Relaxed surfaces of Fe4SAs3Ti4N12La8 (P4mm)

Miller indices refer to the conventional cell with roughly a = 5.7 Å, c = 16.1 Å. A slab's termination, or an adsorbate's site, needn't be the most stable one. Unless it was free, the lattice is the bulk crystal's, which may come from another functional.

A (001) slab (6 As, 8 Fe, 16 La, 24 N, 2 S and 8 Ti atoms, net moment 1.7 μB), relaxed in r2SCAN with the first 24 atoms held:
64
Lattice="7.9485 0 0 0 7.9485 0 0 0 30.1351" pbc="T T F"
N 1.987 1.987 13.763
N 5.961 1.987 13.763
N 1.987 5.961 13.763
N 5.961 5.961 13.763
La 0 0 14.041
La 3.974 0 14.039
La 0 3.974 14.039
La 3.974 3.974 14.041
Ti 1.987 1.987 15.659
Ti 5.961 1.987 15.659
Ti 1.987 5.961 15.659
Ti 5.961 5.961 15.659
N 1.988 0 16.061
N 5.961 0 16.061
N 0 1.988 16.061
N 3.974 1.986 16.061
N 1.986 3.974 16.061
N 5.962 3.974 16.061
N 0 5.961 16.061
N 3.974 5.962 16.061
La 0 0 17.514
La 3.974 0 17.517
La 0 3.974 17.517
La 3.974 3.974 17.514
La 1.985 1.985 7.842
La 5.963 1.985 7.842
La 1.985 5.963 7.842
La 5.963 5.963 7.842
N 1.988 0 9.228
N 5.961 0 9.228
N 0 1.988 9.228
N 3.974 1.984 9.225
N 1.984 3.974 9.225
N 5.964 3.974 9.225
N 0 5.961 9.228
N 3.974 5.964 9.225
Ti 0 0 9.646
Ti 3.974 0 9.65
Ti 0 3.974 9.65
Ti 3.974 3.974 9.64
La 1.987 1.987 11.328
La 5.961 1.987 11.328
La 1.987 5.961 11.328
La 5.961 5.961 11.328
N 0 0 11.548
N 3.974 3.974 11.546
N 3.974 0 11.551
N 0 3.974 11.551
As 1.987 1.987 19.278
As 5.961 1.987 19.278
As 1.987 5.961 19.278
As 5.961 5.961 19.278
Fe 1.896 0 20.706
Fe 6.053 0 20.706
Fe 0 1.896 20.706
Fe 3.974 2.078 20.706
Fe 2.078 3.974 20.706
Fe 5.87 3.974 20.706
Fe 3.974 5.87 20.706
Fe 0 6.053 20.706
As 3.974 0 21.985
As 0 3.974 21.985
S 0 0 22.081
S 3.974 3.974 22.081

A (001) slab (6 As, 8 Fe, 16 La, 24 N, 2 S and 8 Ti atoms), relaxed in r2SCAN with the first 24 atoms held:
64
Lattice="7.9485 0 0 0 7.9485 0 0 0 29.9594" pbc="T T F"
La 1.987 1.987 12.442
La 5.961 1.987 12.442
La 1.987 5.961 12.442
La 5.961 5.961 12.442
N 1.986 0 13.897
N 5.963 0 13.897
N 0 1.986 13.897
N 3.974 1.988 13.897
N 1.988 3.974 13.897
N 5.96 3.974 13.897
N 0 5.963 13.897
N 3.974 5.96 13.897
Ti 0 0 14.304
Ti 3.974 0 14.297
Ti 0 3.974 14.297
Ti 3.974 3.974 14.304
La 1.987 1.987 15.919
La 5.961 1.987 15.919
La 1.987 5.961 15.919
La 5.961 5.961 15.919
N 0 0 16.198
N 3.974 0 16.195
N 0 3.974 16.195
N 3.974 3.974 16.198
As 1.987 1.987 7.949
As 5.961 1.987 7.949
As 1.987 5.961 7.949
As 5.961 5.961 7.949
Fe 1.898 0 9.313
Fe 6.05 0 9.313
Fe 0 1.898 9.313
Fe 3.974 2.076 9.313
Fe 2.076 3.974 9.313
Fe 5.873 3.974 9.313
Fe 3.974 5.873 9.313
Fe 0 6.05 9.313
As 3.974 0 10.68
As 0 3.974 10.68
S 0 0 10.887
S 3.974 3.974 10.887
N 1.987 1.987 18.414
N 5.961 1.987 18.414
N 1.987 5.961 18.414
N 5.961 5.961 18.414
La 0 0 18.624
La 3.974 0 18.621
La 0 3.974 18.621
La 3.974 3.974 18.624
Ti 1.987 1.987 20.317
Ti 5.961 1.987 20.317
Ti 1.987 5.961 20.317
Ti 5.961 5.961 20.317
N 1.987 0 20.745
N 5.961 0 20.745
N 0 1.987 20.745
N 3.974 1.987 20.745
N 1.987 3.974 20.745
N 5.961 3.974 20.745
N 0 5.961 20.745
N 3.974 5.961 20.745
La 0 0 22.108
La 3.974 0 22.107
La 0 3.974 22.107
La 3.974 3.974 22.108

A (112) slab (12 As, 16 Fe, 32 La, 48 N, 4 S and 16 Ti atoms, net moment 0.9 μB), relaxed in r2SCAN with the first 64 atoms held:
128
Lattice="7.9485 0 0 0 17.989 0 0 0 31.1177" pbc="T T F"
N 0 2.736 12.402
N 3.974 2.733 12.401
Ti 1.987 7.277 12.424
Ti 5.961 7.277 12.424
La 1.987 16.477 12.525
La 5.961 16.477 12.525
N 0 7.638 12.6
N 3.974 7.637 12.602
Fe 2.104 12.726 12.893
Fe 5.844 12.726 12.893
N 0 17.783 13.167
N 3.974 17.782 13.169
La 0 4.947 13.491
La 3.974 4.945 13.49
As 0 13.96 13.5
S 3.974 14.126 13.582
As 1.987 10.575 14.048
As 5.961 10.575 14.048
La 1.987 1.607 14.061
La 5.961 1.607 14.061
N 1.988 6.759 14.384
N 5.961 6.759 14.384
Fe 3.974 11.9 14.57
Fe 0 11.796 14.78
La 0 8.062 15.026
La 3.974 8.066 15.027
N 1.988 16.904 14.951
N 5.96 16.904 14.951
Ti 0 17.263 15.127
Ti 3.974 17.269 15.13
N 1.987 3.82 15.151
N 5.961 3.82 15.151
N 0 0.977 15.966
N 3.974 0.98 15.967
Ti 1.987 5.521 15.989
Ti 5.961 5.521 15.989
La 1.987 14.721 16.09
La 5.961 14.721 16.09
N 0 5.881 16.167
N 3.974 5.881 16.166
Fe 1.87 10.97 16.458
Fe 6.079 10.97 16.458
N 0 16.026 16.734
N 3.974 16.027 16.732
La 0 3.189 17.056
La 3.974 3.191 17.056
As 3.974 12.204 17.065
S 0 12.37 17.147
As 1.987 8.819 17.613
As 5.961 8.819 17.613
La 1.987 17.84 17.626
La 5.961 17.84 17.626
N 1.986 5.003 17.949
N 5.962 5.003 17.949
Fe 0 10.144 18.135
Fe 3.974 10.04 18.346
N 1.986 15.148 18.516
N 5.963 15.148 18.516
La 0 6.31 18.593
La 3.974 6.306 18.591
N 1.987 2.063 18.716
N 5.961 2.063 18.716
Ti 0 15.513 18.696
Ti 3.974 15.507 18.693
N 1.987 2.463 7.806
N 5.961 2.463 7.806
Ti 0 2.861 8.152
Ti 3.974 2.861 8.15
La 1.987 0.309 8.932
La 5.961 0.309 8.932
N 0 4.367 9.278
N 3.974 4.369 9.276
N 0 1.511 9.533
N 3.974 1.513 9.532
Fe 1.876 14.532 9.82
Fe 6.073 14.532 9.82
S 0 15.838 9.774
As 3.974 15.713 9.918
La 0 6.548 10.085
La 3.974 6.551 10.084
La 1.99 3.373 10.529
La 5.959 3.373 10.529
As 1.978 12.251 10.494
As 5.97 12.251 10.494
N 1.986 8.397 10.699
N 5.963 8.397 10.699
Fe 0 13.57 11.134
Fe 3.974 13.502 11.191
N 1.983 0.672 11.344
N 5.965 0.672 11.344
La 0 9.762 11.362
La 3.974 9.763 11.367
Ti 0 1.028 11.581
Ti 3.974 1.014 11.577
N 1.987 5.58 11.601
N 5.961 5.58 11.601
Ti 1.987 3.782 19.541
Ti 5.962 3.782 19.541
N 0 17.209 19.511
N 3.974 17.204 19.514
N 0 4.112 19.763
N 3.974 4.114 19.766
La 1.995 13.033 19.76
La 5.954 13.033 19.76
Fe 2.053 9.293 19.969
Fe 5.895 9.293 19.969
N 0 14.389 20.412
N 3.974 14.382 20.415
La 0 1.439 20.588
La 3.974 1.438 20.588
As 0 10.556 20.588
S 3.974 10.696 20.639
La 1.987 16.255 21.036
La 5.962 16.255 21.036
Fe 3.974 8.426 21.204
As 1.996 7.061 21.268
As 5.952 7.061 21.268
Fe 0 8.293 21.376
N 1.986 3.287 21.583
N 5.962 3.287 21.583
N 1.987 0.432 21.838
N 5.962 0.432 21.838
La 0 4.505 22.182
La 3.974 4.508 22.185
Ti 1.987 1.944 22.966
Ti 5.962 1.944 22.966
N 0 2.334 23.31
N 3.974 2.336 23.309
